Relaxed structures from a DFT study of interstitial H near the interface of amorphous Al2O3 on amorphous InGaZn4O7

They can include metastable forms and reference structures, such as a clean host or a free molecule. Learned potentials proposed many of the starting structures, and made any amorphous part.

A periodic cell (Al52Ga11HIn11O155Zn44, charge +1), relaxed in r2SCAN:
274
Lattice="11 0 0 0 11 0 0 0 25.5228" pbc="T T T"
Zn 0.531 1.304 0.218
O 8.534 7.732 0.161
O 5.631 3.844 0.26
Al 10.666 4.574 0.348
Zn 10.464 7.905 0.419
Zn 5.075 8.624 0.386
Ga 6.655 0.48 0.515
Zn 2.142 7.117 0.536
O 6.987 9.705 0.578
Zn 3.695 3.938 0.666
In 7.542 5.789 0.677
O 3.191 8.88 0.799
O 2.949 5.556 1.346
Zn 8.653 2.259 1.425
O 5.984 7.179 1.431
O 3.913 1.975 1.617
O 10.441 1.533 1.843
O 6.898 1.311 2.138
O 7.848 3.934 2.107
O 10.864 4.46 2.138
O 0.909 7.593 2.125
In 7.744 8.431 2.116
In 5.862 3.174 2.395
Zn 4.433 6.493 2.365
O 8.66 6.569 2.545
Zn 1.347 5.669 2.618
Zn 2.402 8.957 2.692
Zn 10.755 10.865 2.82
O 9.549 9.346 2.938
O 1.695 10.732 2.915
Ga 3.049 1.002 3.007
Zn 0.327 2.759 3.176
O 4.848 4.85 3.304
Zn 10.508 7.702 3.566
O 3.801 7.888 3.615
O 6.953 9.562 3.649
In 8.989 4.822 3.661
O 4.393 0.029 3.769
O 2.181 2.475 3.768
Zn 6.32 0.57 3.869
O 5.547 2.5 4.408
O 1.973 5.465 4.46
Zn 5.301 8.885 4.46
Ga 8.652 10.003 4.591
O 10.227 3.349 4.727
In 3.421 3.837 4.727
O 10.286 0.153 4.79
Zn 5.745 5.732 4.822
O 0.934 8.385 4.866
O 9.998 6.282 5.022
Zn 2.609 7.309 5.093
O 7.579 5.022 5.275
O 7.685 0.418 5.358
Zn 0.946 10.303 5.381
O 6.342 7.37 5.57
Zn 4.299 0.512 5.67
O 8.941 8.601 5.745
In 0.403 4.805 5.771
Zn 9.451 1.567 5.922
Ga 8.12 6.855 5.918
O 4.681 4.657 6.104
O 2.457 0.24 6.18
In 6.481 3.23 6.208
O 5.078 9.76 6.177
In 10.74 7.908 6.632
O 1.894 3.578 6.653
O 3.282 7.736 6.84
Zn 6.651 10.806 6.917
O 5.399 1.452 7.019
Zn 1.574 1.65 7.06
O 8.225 2.453 7.154
Zn 5.382 8.177 7.272
O 0.609 6.144 7.44
O 0.758 9.523 7.413
Zn 2.852 9.602 7.412
O 10.744 1.489 7.581
O 8.786 6.911 7.722
Zn 4.714 5.12 7.991
O 6.276 4.032 8.222
Zn 2.384 6.787 8.23
O 6.766 9.589 8.412
Zn 9.744 2.865 8.549
Ga 2.017 3.838 8.53
O 5.625 6.758 8.539
Zn 4.272 1.182 8.575
Zn 0.067 10.851 8.643
Zn 7.033 2.35 8.81
O 2.597 2.117 8.889
Zn 7.323 5.62 8.876
O 3.876 10.297 8.917
Zn 10.272 5.715 8.962
O 3.148 5.131 9.134
In 8.367 8.51 9.186
O 8.819 4.467 9.337
O 0.429 4 9.409
O 9.541 10.149 9.684
O 2.349 7.752 9.834
O 5.722 1.387 9.931
O 8.598 2.042 10.075
Zn 5.713 10.221 10.073
O 10.435 7.161 10.238
O 1.186 10.973 10.249
O 7.545 7.06 10.426
Zn 5.538 7.271 10.402
In 2.864 9.611 10.691
Ga 8.582 0.372 10.824
In 2.162 1.7 10.984
Ga 1.081 7.273 11.046
Ga 8.446 3.679 11.111
Zn 3.478 5.111 11.236
O 4.779 8.836 11.243
O 6.62 3.908 11.329
O 7.216 10.316 11.318
Ga 5.427 2.476 11.38
Zn 0.431 4.4 11.378
Zn 10.809 9.996 11.418
O 3.723 3.189 11.505
Zn 8.992 6.943 11.746
O 3.508 0.316 11.803
O 9.627 4.943 11.833
O 4.952 6.138 11.946
O 1.712 5.78 12.033
O 1.208 8.815 12.042
O 9.787 0.423 12.196
O 0.734 2.663 12.156
O 9.415 8.645 12.643
Zn 6.483 5.3 12.766
O 8.46 2.644 12.872
Zn 4.746 7.842 12.983
Zn 7.755 9.574 13.021
O 5.652 1.621 13.112
Ga 10.191 1.99 13.135
Al 4.137 0.533 13.408
O 8.013 6.228 13.604
Zn 0.023 8.578 13.69
Zn 9.678 5.28 13.792
O 3.018 7.53 13.872
Zn 4.312 3.269 14.041
Al 2.01 6.075 14.021
Ga 7.117 2.423 14.104
Zn 1.58 2.686 14.146
O 6.35 8.315 14.101
O 2.723 4.43 14.22
O 0.227 6.663 14.226
O 3.205 1.665 14.276
O 6.185 4.071 14.324
O 4.236 9.981 14.32
O 0.216 1.244 14.413
O 10.522 3.717 14.386
O 7.215 10.633 14.595
O 1.243 9.618 14.831
Al 2.866 8.92 14.933
Al 7.581 7.306 14.966
Al 5.793 9.755 15.243
Al 0.373 10.992 15.55
O 7.796 1.89 15.755
O 9.051 7.821 15.839
Al 8.133 0.182 15.965
Al 5.893 4.77 16.048
O 4.349 5.693 16.005
O 1.83 6.014 15.993
O 9.716 10.42 15.951
O 4.581 3.244 16.141
Al 10.746 3.763 16.108
Al 2.965 4.43 16.139
Al 0.186 6.707 16.056
O 6.841 6.362 16.236
O 1.486 3.255 16.255
O 5.319 0.157 16.541
O 10.095 5.411 16.58
O 3.191 8.421 16.585
O 6.361 8.895 16.695
O 7.381 4.143 16.982
Al 9.733 8.965 16.965
O 0.91 0.519 17.061
Al 4.823 1.779 17.089
O 0.332 8.191 17.069
O 9.844 2.848 17.244
Al 3.493 6.494 17.392
Al 1.604 1.992 17.523
Al 7.948 2.523 17.525
Al 8.52 5.38 17.52
O 7.73 0.021 17.716
Al 6.411 7.459 17.794
Al 1.925 8.661 17.818
O 3.275 1.54 17.939
O 3.066 4.72 17.93
Al 6.071 10.242 17.962
O 6.144 2.322 18.202
O 5.008 6.564 18.428
O 7.765 6.602 18.579
O 2.409 7.202 18.623
O 9.474 9.43 18.668
O 2.206 10.034 18.849
O 1.08 2.931 18.926
O 8.77 1.903 19.106
Al 10.182 3.078 19.099
O 9.158 4.578 19.081
O 5.978 8.823 19.081
Al 8.929 0.14 19.232
Al 3.314 0.346 19.249
O 5.072 0.125 19.31
Al 2.481 4.17 19.471
Al 5.713 3.084 19.714
O 6.431 4.674 20.048
O 3.91 3.084 20.134
O 1.124 5.293 20.071
Al 8.171 5.616 20.144
Al 5.182 5.925 20.061
Al 9.99 8.498 20.063
O 0.716 8.408 20.169
O 10.674 0.256 20.271
Al 2.002 6.966 20.329
Al 1.175 10.141 20.427
O 9.343 6.978 20.473
O 3.562 5.565 20.628
Al 5.026 8.634 20.566
O 7.746 10.805 20.555
Al 6.09 0.324 20.823
O 2.459 0.405 20.811
O 10.514 3.045 20.951
O 3.299 8.319 20.99
O 5.891 2.041 21.146
O 5.833 7.145 21.191
Al 0.53 4.394 21.438
O 9.496 9.187 21.643
Al 10.723 1.44 21.663
O 5.285 9.986 21.656
Al 4.278 2.596 21.862
O 8.322 5.55 22.023
O 2.136 3.801 22.098
O 1.808 6.631 22.149
Al 8.997 7.298 22.183
Al 8.384 10.486 22.228
O 0.938 10.06 22.383
O 9.221 1.128 22.53
Al 3.297 5.317 22.456
Al 2.338 0.293 22.596
O 3.933 1.151 22.843
O 4.69 4.058 22.834
Al 2.964 8.042 22.761
O 1.058 1.606 22.932
O 6.827 0.306 23.024
O 10.734 4.86 22.971
O 7.604 7.928 23.007
Al 5.955 7.187 23.083
O 4.188 6.783 23.166
Al 8.902 4.59 23.346
O 10.39 7.52 23.294
O 7.514 3.369 23.417
Al 10.586 9.329 23.377
Al 5.078 10.53 23.39
O 3.257 9.813 23.484
Al 7.886 1.654 23.563
Al 0.748 6.405 23.65
Al 1.634 3.19 23.774
O 8.941 9.943 23.903
Al 5.998 4.199 24.045
O 2.196 5.096 24.06
O 5.727 8.839 24.096
O 6.511 5.859 24.226
O 1.935 7.833 24.257
Al 7.677 8.874 24.55
O 3.047 2.806 24.781
H 2.554 5.294 24.934
Al 2.109 9.566 24.992
O 5.053 0.377 25.101
O 0.403 3.154 25.114
O 9.055 4.72 25.134
O 0.284 9.528 25.1
O 8.029 1.456 25.288
O 2.16 0.339 25.398
O 0.33 6.148 25.436
Al 3.619 1.324 25.47

A periodic cell (Al52Ga11HIn11O155Zn44, charge +1), relaxed in HSE06:
274
Lattice="11 0 0 0 11 0 0 0 25.5228" pbc="T T T"
O 2.178 0.34 0.019
Al 3.627 1.358 0.049
Zn 3.542 4.37 0.069
Zn 0.561 1.352 0.239
O 5.51 3.92 0.154
O 8.557 7.76 0.157
Al 10.68 4.576 0.327
Zn 10.5 7.907 0.43
Zn 5.127 8.699 0.421
Ga 6.657 0.517 0.506
Zn 2.146 7.048 0.491
O 7.013 9.743 0.566
In 7.562 5.821 0.678
O 3.229 8.864 0.808
Zn 8.621 2.296 1.437
O 2.987 5.622 1.414
O 6.013 7.206 1.416
O 3.963 1.9 1.693
O 10.429 1.556 1.845
O 6.872 1.373 2.109
O 7.769 3.986 2.062
O 10.877 4.463 2.103
O 0.884 7.605 2.095
In 7.761 8.449 2.112
In 5.721 3.209 2.278
Zn 4.459 6.527 2.38
O 8.66 6.578 2.526
Zn 1.363 5.67 2.599
Zn 2.388 8.936 2.676
Zn 10.747 10.896 2.833
O 9.548 9.359 2.933
Ga 3.057 0.979 3.049
O 1.691 10.71 3.004
Zn 0.335 2.789 3.176
O 4.869 4.884 3.311
In 8.94 4.831 3.646
Zn 10.506 7.712 3.561
O 3.803 7.911 3.632
O 6.957 9.582 3.62
O 4.405 0.026 3.831
O 2.184 2.465 3.794
Zn 6.307 0.651 3.862
O 5.548 2.552 4.367
O 1.967 5.462 4.456
Zn 5.303 8.932 4.455
Ga 8.633 10.006 4.583
O 10.207 3.396 4.69
In 3.445 3.858 4.657
O 10.264 0.152 4.796
Zn 5.751 5.722 4.844
O 0.927 8.375 4.87
O 9.981 6.29 5.006
Zn 2.612 7.312 5.095
O 7.582 5.031 5.284
Zn 0.947 10.3 5.348
O 7.664 0.414 5.354
O 6.339 7.375 5.565
Zn 4.258 0.475 5.72
In 0.393 4.821 5.746
O 8.934 8.603 5.732
Zn 9.414 1.539 5.944
Ga 8.112 6.863 5.909
O 4.649 4.643 6.096
O 2.415 0.232 6.221
In 6.447 3.22 6.196
O 5.079 9.746 6.2
In 10.726 7.904 6.608
O 1.822 3.589 6.682
O 3.249 7.734 6.861
Zn 6.626 10.809 6.918
O 5.371 1.458 7.02
Zn 1.533 1.669 7.056
O 8.188 2.453 7.148
Zn 5.338 8.147 7.253
O 0.57 6.149 7.428
O 0.718 9.497 7.425
Zn 2.791 9.592 7.453
O 10.709 1.472 7.597
O 8.761 6.927 7.718
Zn 4.695 5.119 7.985
O 6.262 4.041 8.2
Zn 2.338 6.783 8.245
O 6.764 9.633 8.443
Ga 1.982 3.84 8.54
O 5.616 6.756 8.542
Zn 4.246 1.184 8.583
Zn 9.712 2.856 8.555
Zn 0.043 10.831 8.651
Zn 7.006 2.368 8.814
O 2.571 2.126 8.908
Zn 7.317 5.624 8.851
O 3.846 10.302 8.932
Zn 10.262 5.714 8.975
O 3.127 5.124 9.129
In 8.333 8.515 9.149
O 8.799 4.465 9.346
O 0.408 4.007 9.433
O 9.515 10.123 9.7
O 5.697 1.398 9.937
O 2.351 7.749 9.854
O 8.574 2.038 10.085
Zn 5.709 10.237 10.096
O 10.463 7.124 10.277
O 1.181 10.958 10.252
O 7.551 7.084 10.416
Zn 5.54 7.273 10.405
In 2.858 9.609 10.699
Ga 8.577 0.367 10.83
In 2.153 1.683 10.984
Ga 8.436 3.672 11.115
Ga 1.102 7.26 11.073
Zn 3.483 5.094 11.239
O 4.771 8.837 11.246
Ga 5.416 2.461 11.399
O 6.618 3.881 11.363
Zn 0.418 4.392 11.399
Zn 10.797 9.965 11.403
O 7.191 10.37 11.368
O 3.717 3.173 11.521
Zn 8.996 6.95 11.733
O 3.485 0.31 11.827
O 9.609 4.928 11.849
O 4.957 6.134 11.947
O 1.718 5.764 12.057
O 1.208 8.808 12.054
O 9.801 0.415 12.18
O 0.739 2.645 12.163
O 9.413 8.639 12.664
Zn 6.481 5.289 12.78
O 8.474 2.627 12.898
Zn 4.738 7.839 12.98
Zn 7.753 9.572 13.031
O 5.639 1.62 13.138
Ga 10.199 1.963 13.128
Al 4.121 0.529 13.425
O 8.005 6.226 13.624
Zn 0.031 8.571 13.699
Zn 9.674 5.28 13.801
O 3.015 7.527 13.882
Al 2.019 6.064 14.029
Ga 7.123 2.409 14.114
Zn 1.575 2.685 14.149
Zn 4.315 3.248 14.06
O 6.338 8.307 14.118
O 2.737 4.425 14.238
O 0.241 6.663 14.248
O 3.196 1.657 14.3
O 6.195 4.054 14.34
O 4.23 9.98 14.34
O 0.196 1.251 14.44
O 10.556 3.738 14.395
O 7.212 10.614 14.623
O 1.244 9.625 14.85
Al 2.86 8.916 14.94
Al 7.569 7.303 14.978
Al 5.785 9.74 15.256
Al 0.374 10.997 15.568
O 7.798 1.868 15.773
O 9.019 7.832 15.862
Al 8.125 0.161 15.987
O 4.364 5.678 16.011
O 1.848 6 16.005
O 9.72 10.422 15.978
Al 10.769 3.777 16.109
Al 2.979 4.42 16.143
Al 5.904 4.756 16.052
Al 0.214 6.693 16.066
O 4.599 3.235 16.158
O 1.5 3.254 16.268
O 6.844 6.351 16.253
O 5.322 0.148 16.566
O 10.106 5.42 16.593
O 3.19 8.397 16.581
O 6.326 8.876 16.712
O 7.398 4.142 16.98
Al 9.737 8.957 16.969
O 0.918 0.527 17.073
Al 4.85 1.774 17.101
O 0.333 8.179 17.064
O 9.854 2.876 17.242
Al 3.506 6.481 17.382
Al 1.626 1.99 17.524
Al 7.975 2.53 17.51
Al 8.526 5.385 17.518
O 7.723 10.975 17.731
Al 6.41 7.442 17.802
Al 1.927 8.635 17.811
O 3.08 4.708 17.934
O 3.298 1.543 17.951
Al 6.066 10.219 17.974
O 6.179 2.324 18.202
O 5.01 6.552 18.443
O 7.773 6.599 18.585
O 2.421 7.176 18.603
O 9.493 9.431 18.674
O 2.248 10.021 18.81
O 1.093 2.92 18.928
O 8.811 1.865 19.074
Al 10.191 3.073 19.078
O 9.158 4.573 19.088
O 5.978 8.806 19.099
Al 8.91 0.109 19.214
Al 3.348 0.329 19.231
O 5.101 0.118 19.332
Al 2.484 4.144 19.459
Al 5.755 3.105 19.699
O 3.959 3.126 20.121
O 6.443 4.703 20.065
O 1.129 5.276 20.055
Al 8.185 5.629 20.141
Al 5.172 5.93 20.079
O 0.736 8.385 20.077
Al 10.016 8.514 20.068
O 10.736 0.206 20.322
Al 2.01 6.929 20.291
Al 1.236 10.099 20.376
O 9.333 7.011 20.476
O 3.545 5.605 20.65
Al 5.013 8.656 20.572
O 7.777 10.779 20.573
O 2.482 0.377 20.78
Al 6.123 0.329 20.855
O 10.505 3.033 20.925
O 3.278 8.37 20.941
O 5.95 2.065 21.123
O 5.778 7.158 21.234
Al 0.52 4.373 21.406
Al 10.735 1.441 21.638
O 9.598 9.201 21.675
O 5.304 9.985 21.672
Al 4.339 2.628 21.832
O 2.115 3.759 22.032
O 8.357 5.563 22.028
O 1.782 6.684 22.117
Al 9.05 7.286 22.198
Al 8.439 10.484 22.241
O 1.171 9.759 22.342
Al 3.202 5.296 22.44
O 9.24 1.141 22.523
Al 2.418 0.316 22.556
Al 2.622 8.333 22.613
O 4.003 1.167 22.75
O 4.692 4.108 22.794
O 1.073 1.514 22.894
O 6.859 0.311 23.008
O 10.762 4.819 22.954
O 7.661 7.989 22.975
Al 6.026 7.272 23.061
O 4.158 6.88 23.155
Al 8.941 4.59 23.34
O 10.441 7.467 23.3
O 7.534 3.392 23.398
Al 10.642 9.265 23.369
Al 5.1 10.565 23.397
Al 7.903 1.671 23.549
O 3.286 9.906 23.527
Al 1.641 3.236 23.75
Al 0.833 6.336 23.673
O 9.007 9.951 23.905
Al 6.022 4.244 23.991
O 2.293 5.102 24.052
H 3.857 6.878 24.069
O 5.763 8.85 24.098
O 6.484 5.921 24.186
O 2.009 7.849 24.251
Al 7.722 8.909 24.556
O 3.014 2.731 24.739
Al 2.157 9.595 25.05
O 5.057 0.42 25.087
O 0.384 3.156 25.059
O 9.063 4.754 25.117
O 0.338 9.517 25.059
O 8.025 1.49 25.271
O 0.347 6.143 25.424

A periodic cell (Al52Ga11HIn11O155Zn44, charge -1), relaxed in HSE06:
274
Lattice="11 0 0 0 11 0 0 0 25.5228" pbc="T T T"
Zn 0.535 1.304 0.038
O 5.539 3.746 0.239
H 4.434 6.798 0.239
O 8.641 7.747 0.184
Al 10.681 4.574 0.315
Zn 5.016 8.466 0.363
Ga 6.664 0.47 0.479
Zn 10.651 7.849 0.496
Zn 3.542 3.816 0.629
O 7.083 9.723 0.56
In 7.651 5.877 0.667
O 3.277 9.233 0.799
Zn 8.674 2.307 1.33
O 3.752 1.828 1.463
O 2.876 5.338 1.506
O 6.198 7.175 1.6
O 10.488 1.559 1.738
O 7.89 4.017 2.044
O 6.906 1.361 2.067
O 10.82 4.466 2.106
In 7.804 8.489 2.127
Zn 4.418 6.478 2.222
O 0.819 7.666 2.166
In 5.929 3.251 2.317
Zn 1.279 5.796 2.45
Zn 2.376 8.874 2.47
O 8.831 6.665 2.638
Zn 10.698 10.931 2.745
Ga 3.046 0.973 2.935
O 9.534 9.424 2.987
O 1.668 10.7 2.998
Zn 0.363 2.82 3.116
O 4.905 4.885 3.261
O 3.808 7.883 3.544
In 9.017 4.855 3.643
Zn 10.462 7.72 3.575
O 2.219 2.476 3.737
O 6.968 9.625 3.653
O 4.4 0.109 3.789
Zn 6.348 0.635 3.836
O 5.722 2.548 4.311
O 1.911 5.512 4.421
Zn 5.298 8.91 4.377
In 3.396 3.967 4.545
Ga 8.666 10.039 4.623
O 10.256 3.412 4.686
O 10.301 0.215 4.771
Zn 5.787 5.739 4.779
O 0.922 8.431 4.907
Zn 2.604 7.353 5.018
Zn 1.081 10.381 5.013
O 9.965 6.333 5.128
O 7.597 5.026 5.249
O 7.702 0.442 5.391
O 6.368 7.373 5.552
Zn 4.226 0.471 5.679
In 0.401 4.858 5.758
O 8.935 8.665 5.828
Zn 9.432 1.563 5.945
Ga 8.148 6.871 5.91
O 4.641 4.64 6.018
O 5.07 9.741 6.132
O 2.376 0.201 6.202
In 6.471 3.237 6.158
In 10.771 7.975 6.617
O 1.79 3.582 6.684
O 3.24 7.721 6.822
Zn 6.597 10.812 6.882
O 5.342 1.47 6.974
Zn 1.506 1.658 7.025
O 8.206 2.494 7.158
Zn 5.299 8.132 7.185
Zn 2.746 9.583 7.436
O 0.564 6.172 7.458
O 10.699 1.458 7.625
O 0.775 9.354 7.707
O 8.696 6.905 7.751
Zn 4.669 5.14 7.908
O 6.243 4.067 8.159
Zn 2.317 6.823 8.247
O 6.732 9.682 8.442
Zn 4.234 1.194 8.549
Ga 1.964 3.839 8.531
O 5.583 6.775 8.52
Zn 9.713 2.869 8.569
Zn 0.037 10.827 8.67
Zn 6.999 2.404 8.795
Zn 7.299 5.647 8.817
O 2.553 2.122 8.901
O 3.825 10.312 8.91
Zn 10.242 5.737 8.961
O 3.124 5.12 9.096
In 8.29 8.536 9.101
O 0.393 4.008 9.438
O 8.777 4.485 9.361
O 9.477 10.127 9.709
O 5.68 1.436 9.912
O 2.431 7.689 9.918
O 8.555 2.057 10.093
Zn 5.686 10.265 10.09
O 10.479 7.106 10.304
O 1.162 10.976 10.29
O 7.528 7.125 10.412
Zn 5.51 7.294 10.383
In 2.838 9.62 10.675
Ga 8.549 0.381 10.825
In 2.145 1.702 10.983
Ga 8.417 3.695 11.118
Ga 1.116 7.254 11.089
Zn 3.473 5.122 11.203
O 4.759 8.862 11.241
Ga 5.394 2.48 11.389
O 6.6 3.898 11.374
Zn 0.396 4.412 11.4
Zn 10.764 9.956 11.399
O 7.146 10.425 11.39
O 3.698 3.197 11.5
Zn 8.982 6.969 11.714
O 3.496 0.326 11.801
O 9.589 4.944 11.865
O 4.943 6.156 11.941
O 1.195 8.816 12.047
O 1.714 5.76 12.082
O 9.775 0.419 12.177
O 0.715 2.659 12.157
O 9.395 8.656 12.66
Zn 6.46 5.311 12.788
O 8.464 2.651 12.912
Zn 4.721 7.866 12.972
Zn 7.731 9.591 13.028
O 5.62 1.646 13.136
Ga 10.182 1.965 13.112
Al 4.107 0.546 13.409
O 7.987 6.247 13.631
Zn 0.017 8.585 13.698
Zn 9.662 5.309 13.815
O 3.01 7.546 13.903
Ga 7.107 2.428 14.123
Zn 4.298 3.254 14.085
Al 2.018 6.077 14.053
O 6.324 8.338 14.107
Zn 1.544 2.721 14.156
O 3.159 1.672 14.258
O 6.171 4.072 14.348
O 2.73 4.438 14.262
O 0.241 6.69 14.268
O 4.216 10.007 14.339
O 0.166 1.279 14.443
O 10.575 3.785 14.409
O 7.2 10.642 14.622
O 1.23 9.656 14.825
Al 7.546 7.33 14.983
Al 2.844 8.945 14.952
Al 5.772 9.774 15.263
Al 0.36 0.019 15.561
O 7.783 1.89 15.779
O 9 7.857 15.86
Al 8.114 0.183 15.993
O 4.339 5.681 16.041
O 1.841 6.01 16.027
O 9.709 10.441 15.967
Al 10.773 3.801 16.126
Al 5.888 4.777 16.065
Al 0.218 6.719 16.089
O 4.575 3.229 16.172
Al 2.969 4.418 16.177
O 6.8 6.378 16.239
O 1.497 3.256 16.286
O 5.318 0.169 16.57
O 10.105 5.447 16.608
O 3.162 8.459 16.598
O 6.318 8.897 16.703
O 7.387 4.163 16.971
Al 9.723 8.979 16.969
O 0.921 0.537 17.06
Al 4.829 1.778 17.142
O 0.329 8.216 17.067
O 9.842 2.897 17.238
Al 3.478 6.477 17.425
Al 7.955 2.551 17.526
Al 8.531 5.381 17.539
Al 1.62 1.994 17.557
O 7.726 10.987 17.729
Al 6.397 7.46 17.799
Al 1.919 8.694 17.85
O 3.283 1.529 17.985
O 3.064 4.71 17.966
Al 6.066 10.243 17.988
O 6.163 2.34 18.221
O 4.995 6.574 18.45
O 7.756 6.598 18.574
O 2.383 7.207 18.612
O 9.489 9.432 18.67
O 1.078 2.932 18.943
O 2.21 10.064 18.882
O 8.793 1.888 19.064
Al 10.184 3.084 19.091
O 9.136 4.572 19.082
O 5.997 8.816 19.082
Al 8.939 0.131 19.234
O 5.09 0.127 19.35
Al 3.327 0.356 19.326
Al 2.503 4.177 19.534
Al 5.721 3.07 19.747
O 6.431 4.667 20.045
O 3.93 3.057 20.145
O 1.11 5.31 20.053
Al 8.162 5.624 20.149
Al 5.182 5.913 20.078
Al 10.004 8.498 20.062
O 0.729 8.431 20.158
O 10.675 0.259 20.281
Al 2 6.97 20.322
O 9.353 6.973 20.454
Al 1.182 10.158 20.481
O 7.77 10.804 20.548
O 3.558 5.541 20.613
Al 5.056 8.604 20.562
Al 6.123 0.311 20.891
O 2.464 0.395 20.882
O 10.479 3.062 20.919
O 3.332 8.289 20.936
O 5.901 2.034 21.17
O 5.879 7.124 21.184
Al 0.515 4.396 21.408
Al 10.72 1.469 21.648
O 9.494 9.163 21.629
O 5.325 9.934 21.655
Al 4.271 2.578 21.888
O 2.137 3.794 21.995
O 8.343 5.543 22.005
O 1.812 6.667 22.117
Al 9.039 7.289 22.179
Al 8.431 10.486 22.219
O 0.932 10.06 22.414
O 9.218 1.143 22.507
Al 3.268 5.296 22.463
Al 2.296 0.313 22.726
Al 2.982 8.035 22.711
O 4.698 4.051 22.82
O 3.944 1.125 22.86
O 1.018 1.676 22.885
O 10.733 4.821 22.947
O 6.848 0.286 22.954
O 7.656 7.874 23.047
O 4.215 6.773 23.098
Al 5.993 7.167 23.099
Al 8.898 4.579 23.335
O 10.447 7.495 23.259
O 7.499 3.372 23.402
Al 10.62 9.29 23.42
O 3.314 9.737 23.421
Al 5.096 10.445 23.387
Al 7.866 1.657 23.516
Al 1.629 3.316 23.737
Al 0.798 6.361 23.67
O 8.978 9.937 23.882
O 2.226 5.112 24.011
Al 5.973 4.182 24.075
O 5.784 8.802 24.113
O 6.519 5.833 24.255
O 2.013 7.796 24.268
Al 7.74 8.857 24.576
O 3.03 2.77 24.66
O 2.115 0.335 24.968
O 5.102 0.365 25.025
Al 2.152 9.486 24.972
O 0.408 3.17 25.079
O 9.057 4.703 25.113
O 0.328 9.488 25.105
O 8.031 1.453 25.231
Al 3.61 1.262 25.273
Zn 2.923 6.415 25.326
O 0.345 6.114 25.419
